Relaxed surfaces of BaMgSbF (P4/nmm)

Miller indices refer to the conventional cell with roughly a = 4.6 Å, c = 9.7 Å. A slab's termination, or an adsorbate's site, needn't be the most stable one. Unless it was free, the lattice is the bulk crystal's, which may come from another functional.

A (102) slab (8 Ba, 8 F, 8 Mg and 8 Sb atoms), relaxed in r2SCAN:
32
Lattice="4.6084 0 0 0 13.4716 0 0 0 27.5636" pbc="T T F"
Mg 3.456 5.868 8.031
F 3.456 12.471 8.089
Sb 3.456 3.061 8.33
Ba 3.456 10.019 8.849
Ba 1.152 0.168 8.863
Sb 1.152 7.199 8.866
Mg 1.152 4.299 9.477
F 1.152 11.036 9.584
Mg 3.456 2.8 11.179
F 3.456 9.503 11.346
Sb 3.456 13.421 11.766
Ba 3.456 6.91 11.998
Ba 1.152 10.532 12.31
Sb 1.152 4.044 12.403
Mg 1.152 1.229 12.929
F 1.152 7.94 12.939
F 3.456 6.392 14.624
Mg 3.456 13.103 14.634
Sb 3.456 10.288 15.16
Ba 3.456 3.8 15.253
Ba 1.152 7.422 15.565
Sb 1.152 0.911 15.798
F 1.152 4.829 16.217
Mg 1.152 11.532 16.385
F 3.456 3.296 17.979
Mg 3.456 10.033 18.086
Ba 3.456 0.692 18.701
Ba 1.152 4.313 18.715
Sb 3.456 7.133 18.698
Sb 1.152 11.271 19.234
F 1.152 1.861 19.475
Mg 1.152 8.464 19.532

A (101) slab (6 Ba, 6 F, 6 Mg and 6 Sb atoms), relaxed in r2SCAN:
24
Lattice="4.6084 0 0 0 10.8524 0 0 0 27.3882" pbc="T T F"
Ba 3.456 6.116 8.26
Mg 3.456 1.927 8.614
F 1.152 7.072 8.668
Sb 1.152 3.433 8.973
Sb 3.456 10.213 9.752
Mg 1.152 0.895 10.468
F 3.456 6.409 10.725
Ba 1.152 7.759 11.246
Ba 3.456 4.159 12.114
Mg 3.456 0.01 12.576
F 1.152 5.448 12.65
Sb 1.152 1.568 13.323
Sb 3.456 8.396 14.066
F 3.456 4.516 14.738
Mg 1.152 9.953 14.812
Ba 1.152 5.804 15.274
Ba 3.456 2.204 16.142
F 1.152 3.554 16.663
Mg 3.456 9.069 16.92
Sb 1.152 10.603 17.636
Sb 3.456 6.53 18.415
F 3.456 2.891 18.721
Mg 1.152 8.036 18.774
Ba 1.152 3.847 19.128

A (001) slab (8 Ba, 8 F, 8 Mg and 8 Sb atoms), relaxed in r2SCAN with the first 18 atoms held:
32
Lattice="6.5172 0 0 0 6.5172 0 0 0 35.4507" pbc="T T F"
Sb 1.629 0 12.452
Sb 4.888 3.259 12.452
Mg 0 1.629 14.176
Mg 3.259 1.629 14.176
Mg 0 4.888 14.176
Mg 3.259 4.888 14.176
Sb 4.888 0 15.899
Sb 1.629 3.259 15.899
Ba 1.629 0 17.725
Ba 4.888 3.259 17.725
F 0 1.629 19.088
F 3.259 1.629 19.088
F 0 4.888 19.088
F 3.259 4.888 19.088
Ba 4.888 0 20.451
Ba 1.629 3.259 20.451
Sb 1.629 0 22.278
Sb 4.888 3.259 22.278
Ba 1.629 0 8.188
F 0.088 1.542 9.225
F 3.171 1.542 9.225
F 0.088 4.976 9.225
F 3.171 4.976 9.225
Ba 4.888 0 10.612
Ba 1.629 3.259 10.612
Mg 0.035 1.594 24.004
Mg 3.224 1.594 24.004
Mg 0.035 4.923 24.004
Mg 3.224 4.923 24.004
Sb 4.888 0 25.734
Sb 1.629 3.259 25.734
Ba 4.888 3.259 26.917

A (103) slab (8 Ba, 8 F, 8 Mg and 8 Sb atoms), relaxed in r2SCAN:
32
Lattice="4.6084 0 0 0 16.9608 0 0 0 25.5911" pbc="T T F"
Sb 3.456 2.712 8.071
Mg 3.456 5.522 8.216
F 1.152 14.51 8.155
Ba 1.152 16.912 8.273
Sb 1.152 6.663 9.284
Mg 1.152 3.741 9.446
F 3.456 11.933 9.415
Ba 3.456 9.436 9.812
Ba 1.152 13.026 10.173
F 1.152 10.27 10.697
Sb 3.456 16.065 10.767
Mg 3.456 1.998 10.889
Mg 1.152 0.11 12.2
F 3.456 8.459 12.188
Sb 1.152 2.965 12.289
Ba 3.456 5.793 12.298
Ba 1.152 9.347 13.293
Sb 3.456 12.175 13.302
F 1.152 6.681 13.403
Mg 3.456 15.03 13.391
Mg 1.152 13.142 14.702
Sb 1.152 16.036 14.824
F 3.456 4.869 14.894
Ba 3.456 2.114 15.418
Ba 1.152 5.704 15.779
Mg 3.456 11.399 16.145
F 1.152 3.207 16.176
Sb 3.456 8.477 16.307
Ba 3.456 15.189 17.318
F 3.456 0.63 17.436
Mg 1.152 9.618 17.375
Sb 1.152 12.428 17.52
